Relaxed surfaces of Pd3B (C2/m)

Miller indices refer to the conventional cell with roughly a = 5.1 Å, b = 8.8 Å, c = 5.1 Å, beta = 109.5°. A slab's termination, or an adsorbate's site, needn't be the most stable one. Unless it was free, the lattice is the bulk crystal's, which may come from another functional.

A (001) slab (6 B and 18 Pd atoms), relaxed in r2SCAN:
24
Lattice="5.1858 0 0 -2.5929 4.4573 0 0 0 25.8294" pbc="T T F"
Pd 4.295 0 7.14
Pd 1.739 1.467 7.143
Pd -0.854 2.99 7.143
B 0.006 1.482 8.285
B 2.599 2.976 8.285
Pd 0.892 0 9.486
Pd 3.464 1.479 9.48
Pd 0.871 2.978 9.48
Pd 2.607 0 11.733
Pd 0.047 1.467 11.751
Pd 2.64 2.99 11.751
B 3.499 1.48 12.915
B 0.906 2.978 12.915
Pd 4.391 0 14.096
Pd 1.766 1.467 14.079
Pd -0.827 2.99 14.079
Pd 0.92 0 16.343
Pd 3.534 1.479 16.349
Pd 0.942 2.978 16.349
B 1.807 1.482 17.544
B -0.786 2.976 17.544
Pd 2.703 0 18.689
Pd 0.073 1.467 18.687
Pd 2.666 2.99 18.687

A (11-1) slab (6 B and 18 Pd atoms), relaxed in r2SCAN:
24
Lattice="5.1566 0 0 1.7594 5.5046 0 0 0 24.3193" pbc="T T F"
Pd 2.993 0.717 7.227
Pd 3.985 3.403 7.338
B 3.089 5.118 7.77
Pd 1.373 4.137 8.349
Pd 0.474 1.404 8.386
B 3.898 0.405 9.025
Pd 3.016 2.214 9.677
Pd 3.924 4.953 9.722
Pd 4.759 0.246 10.929
Pd 5.629 3.021 10.859
B 3.907 2.047 11.554
Pd 2.151 1.061 12.139
Pd 3.064 3.865 12.18
B 1.308 2.879 12.765
Pd 5.613 4.68 13.39
Pd 4.743 1.905 13.46
Pd 2.199 2.712 14.643
Pd 3.05 5.478 14.598
B 6.473 4.521 15.294
Pd 4.741 3.522 15.934
Pd 3.842 0.789 15.97
B 3.886 5.313 16.549
Pd 1.23 1.523 16.981
Pd 2.222 4.209 17.092

A (10-1) slab (10 B and 30 Pd atoms), relaxed in r2SCAN:
40
Lattice="5.7789 0 0 0 8.9146 0 0 0 22.5773" pbc="T T F"
B 1.593 2.941 7.15
B 1.593 5.974 7.15
Pd 3.135 1.517 7.166
Pd 0.181 4.457 7.182
Pd 3.029 4.457 7.195
Pd 3.135 7.398 7.166
Pd 0.232 1.482 7.265
Pd 0.232 7.433 7.265
Pd 1.698 0 9.206
Pd 4.637 0 9.213
B 3.16 1.495 9.205
Pd 4.616 2.995 9.201
Pd 4.616 5.92 9.201
B 3.16 7.42 9.205
Pd 1.698 2.985 9.272
Pd 1.698 5.93 9.272
Pd 3.237 4.457 11.249
Pd 0.386 1.463 11.273
Pd 3.255 1.463 11.304
B 4.71 2.963 11.289
Pd 0.404 4.457 11.329
B 4.71 5.951 11.289
Pd 0.386 7.452 11.273
Pd 3.255 7.452 11.304
Pd 1.943 2.985 13.306
Pd 1.943 5.93 13.306
Pd 1.942 0 13.371
Pd 4.783 0 13.365
B 0.481 1.495 13.373
Pd 4.804 2.995 13.377
Pd 4.804 5.92 13.377
B 0.481 7.42 13.373
Pd 3.409 1.482 15.312
Pd 3.409 7.433 15.312
Pd 0.506 1.517 15.411
B 2.048 2.941 15.428
Pd 0.612 4.457 15.382
Pd 3.46 4.457 15.395
B 2.048 5.974 15.428
Pd 0.506 7.398 15.411
